Relaxed surfaces of MgAu (Pm-3m)

Miller indices refer to the conventional cell with roughly a = 3.3 Å. A slab's termination, or an adsorbate's site, needn't be the most stable one. Unless it was free, the lattice is the bulk crystal's, which may come from another functional.

A (110) slab (7 Au and 7 Mg atoms), relaxed in r2SCAN:
14
Lattice="3.2713 0 0 0 4.6262 0 0 0 28.1987" pbc="T T F"
Mg 0 2.313 7.16
Au 1.636 0 7.291
Mg 0 0 9.501
Au 1.636 2.313 9.502
Au 1.636 0 11.786
Mg 0 2.313 11.801
Mg 0 0 14.099
Au 1.636 2.313 14.099
Au 1.636 0 16.412
Mg 0 2.313 16.398
Mg 0 0 18.698
Au 1.636 2.313 18.697
Au 1.636 0 20.908
Mg 0 2.313 21.039

A (211) slab (24 Au and 24 Mg atoms), relaxed in r2SCAN:
48
Lattice="5.666 0 0 0 9.2525 0 0 0 30.3458" pbc="T T F"
Mg 3.756 0 7.36
Au 0.914 0 7.499
Mg 1.94 2.341 8.475
Mg 1.94 6.911 8.475
Au 4.764 2.236 8.618
Au 4.764 7.017 8.618
Mg 0.08 4.626 9.696
Au 2.951 4.626 9.666
Au 2.794 0 10.017
Mg 5.63 0 10.01
Au 0.99 2.334 11.163
Mg 3.8 2.347 11.191
Au 0.99 6.918 11.163
Mg 3.8 6.905 11.191
Mg 2.001 4.626 12.423
Au 4.842 4.626 12.416
Mg 1.806 0 12.6
Au 4.62 0 12.596
Au 2.815 2.313 13.847
Mg 5.663 2.31 13.833
Au 2.815 6.94 13.847
Mg 5.663 6.942 13.833
Au 1.017 4.626 15.091
Mg 3.847 4.626 15.096
Mg 3.708 0 15.25
Au 0.872 0 15.255
Mg 1.892 2.316 16.513
Au 4.74 2.313 16.499
Mg 1.892 6.936 16.513
Au 4.74 6.939 16.499
Mg 0.083 4.626 17.746
Au 2.934 4.626 17.75
Au 2.712 0 17.93
Mg 5.554 0 17.923
Au 0.899 2.292 19.183
Mg 3.755 2.279 19.155
Au 0.899 6.961 19.183
Mg 3.755 6.974 19.155
Mg 1.924 4.626 20.336
Au 4.761 4.626 20.329
Mg 1.809 0 20.65
Au 4.603 0 20.679
Au 2.791 2.391 21.728
Au 2.791 6.862 21.728
Mg 5.615 2.285 21.871
Mg 5.615 6.968 21.871
Au 0.974 4.626 22.847
Mg 3.799 4.626 22.986

A (111) slab (16 Au and 16 Mg atoms), relaxed in r2SCAN:
32
Lattice="4.6262 0 0 0 8.0129 0 0 0 29.4293" pbc="T T F"
Au 0 7.989 7.571
Mg 2.313 6.598 8.046
Mg 0 2.665 8.189
Au 2.313 1.302 8.964
Au 0 5.313 8.978
Mg 2.313 3.969 9.892
Mg 0 0.006 10.17
Au 2.313 6.633 10.877
Au 0 2.695 11.024
Mg 2.313 1.315 11.852
Mg 0 5.358 11.862
Au 2.313 3.999 12.75
Au 0 0.022 12.927
Mg 2.313 6.653 13.709
Mg 0 2.695 13.817
Au 2.313 1.302 14.704
Au 0 5.375 14.726
Mg 2.313 3.982 15.612
Mg 0 0.025 15.721
Au 2.313 6.655 16.502
Au 0 2.679 16.68
Mg 2.313 1.32 17.568
Mg 0 5.363 17.577
Au 2.313 3.982 18.405
Au 0 0.045 18.552
Mg 2.313 6.672 19.259
Mg 0 2.708 19.537
Au 2.313 1.365 20.452
Au 0 5.375 20.465
Mg 2.313 4.012 21.24
Mg 0 0.079 21.384
Au 2.313 6.702 21.858

A (221) slab (28 Au and 28 Mg atoms), relaxed in r2SCAN:
56
Lattice="7.3147 0 0 -2.9259 8.7777 0 0 0 29.5858" pbc="T T F"
Au 0.933 0.329 7.543
Mg 1.463 2.97 7.836
Mg 0.002 7.292 7.817
Au 3.648 1.237 8.372
Au 2.155 5.601 8.372
Mg 2.922 8.301 8.596
Mg 4.408 3.92 8.731
Au 6.517 2.178 9.251
Au 5.046 6.58 9.253
Mg -0.074 4.859 9.825
Mg 1.496 0.507 10.073
Au 2.224 3.215 10.507
Au 0.793 7.555 10.463
Mg 4.398 1.482 10.996
Mg 2.956 5.853 11
Au 3.599 8.514 11.416
Au 5.11 4.143 11.543
Mg -0.013 2.422 12.037
Mg -1.462 6.842 12.02
Au 0.708 5.111 12.547
Au 2.25 0.754 12.715
Mg 2.914 3.431 13.194
Mg 1.475 7.785 13.168
Au 5.117 1.711 13.703
Au 3.693 6.095 13.695
Mg 4.365 8.773 14.168
Mg -1.442 4.391 14.268
Au 0.728 2.653 14.811
Au -0.728 7.1 14.775
Mg 1.442 5.362 15.318
Mg 2.95 0.98 15.418
Au 3.622 3.658 15.891
Au 2.198 8.042 15.882
Mg 5.839 1.968 16.418
Mg 4.401 6.322 16.392
Au 0.676 0.221 16.871
Au -0.708 4.641 17.039
Mg 0.013 7.331 17.549
Mg 1.462 2.911 17.566
Au 2.205 5.61 18.043
Au 3.716 1.239 18.17
Mg 4.358 3.9 18.586
Mg 2.917 8.271 18.59
Au 6.522 2.198 19.123
Au 5.091 6.538 19.079
Mg 1.43 0.468 19.513
Mg 0.074 4.894 19.761
Au 2.269 3.173 20.333
Au 0.798 7.575 20.335
Mg 2.907 5.833 20.855
Mg 4.393 1.452 20.99
Au 5.16 4.152 21.214
Au 3.666 8.516 21.214
Mg -0.002 2.461 21.769
Mg -1.463 6.783 21.75
Au 1.993 0.647 22.043
